Relaxed surfaces of TiGaSi (Cmcm)

Miller indices refer to the conventional cell with roughly a = 3.7 Å, b = 13.7 Å, c = 3.6 Å. A slab's termination, or an adsorbate's site, needn't be the most stable one. Unless it was free, the lattice is the bulk crystal's, which may come from another functional.

A (010) slab (8 Ga, 8 Si and 8 Ti atoms), relaxed in r2SCAN with the first 8 atoms held:
24
Lattice="5.1366 0 0 0.0473 5.1364 0 0 0 26.1807" pbc="T T F"
Ga 0.66 1.926 12.035
Ga 3.228 1.926 11.958
Ga 0.683 4.494 11.958
Ga 3.252 4.494 12.035
Ti 1.932 0.642 14.146
Ti 4.524 3.21 14.146
Si 4.5 0.642 14.557
Si 1.956 3.21 14.557
Ti 3.228 1.926 7.534
Ti 0.683 4.494 7.532
Si 0.66 1.926 7.665
Si 3.252 4.494 7.665
Si 1.932 0.642 9.47
Si 4.524 3.21 9.47
Ti 4.501 0.642 9.806
Ti 1.955 3.211 9.806
Si 3.228 1.926 16.172
Si 0.683 4.494 16.169
Ti 0.66 1.926 16.703
Ti 3.252 4.494 16.703
Ga 1.623 0.336 18.731
Ga 4.191 0.954 18.732
Ga 2.265 2.898 18.732
Ga 4.833 3.516 18.731

A (010) slab with CO added as an adsorbate (1 C, 8 Ga, 1 O, 8 Si and 8 Ti atoms), relaxed in r2SCAN with the first 16 atoms held:
26
Lattice="5.1366 0 0 0.0473 5.1364 0 0 0 26.1807" pbc="T T F"
Ga 1.623 0.336 6.2
Ga 4.191 0.954 6.199
Ga 2.265 2.898 6.199
Ga 4.833 3.516 6.2
Ti 0.66 1.926 8.228
Ti 3.252 4.494 8.228
Si 3.228 1.926 8.759
Si 0.683 4.494 8.762
Si 4.5 0.642 10.374
Si 1.956 3.21 10.374
Ti 1.932 0.642 10.785
Ti 4.524 3.21 10.785
Ga 0.66 1.926 12.896
Ga 3.252 4.494 12.896
Ga 3.228 1.926 12.973
Ga 0.683 4.494 12.973
Ti 4.493 0.635 15.119
Ti 1.949 3.202 15.119
Si 1.923 0.632 15.43
Si 4.518 3.205 15.403
Si 0.624 1.987 17.171
Si 3.313 4.454 17.17
Ti 3.172 1.866 17.495
Ti 0.733 4.544 17.589
C 2.11 0.814 18.837
O 1.362 0.077 19.467

A (010) slab with CO added as an adsorbate (1 C, 8 Ga, 1 O, 8 Si and 8 Ti atoms), relaxed in r2SCAN with the first 16 atoms held:
26
Lattice="5.1366 0 0 0.0473 5.1364 0 0 0 26.1807" pbc="T T F"
Ga 1.623 0.336 6.2
Ga 4.191 0.954 6.199
Ga 2.265 2.898 6.199
Ga 4.833 3.516 6.2
Ti 0.66 1.926 8.228
Ti 3.252 4.494 8.228
Si 3.228 1.926 8.759
Si 0.683 4.494 8.762
Si 4.5 0.642 10.374
Si 1.956 3.21 10.374
Ti 1.932 0.642 10.785
Ti 4.524 3.21 10.785
Ga 0.66 1.926 12.896
Ga 3.252 4.494 12.896
Ga 3.228 1.926 12.973
Ga 0.683 4.494 12.973
Ti 4.496 0.635 15.117
Ti 1.949 3.206 15.117
Si 1.927 0.637 15.49
Si 4.518 3.204 15.489
Si 0.655 1.917 17.27
Si 3.242 4.49 17.27
Ti 3.223 1.921 17.419
Ti 0.673 4.484 17.465
C 0.594 4.405 19.567
O 0.541 4.353 20.708
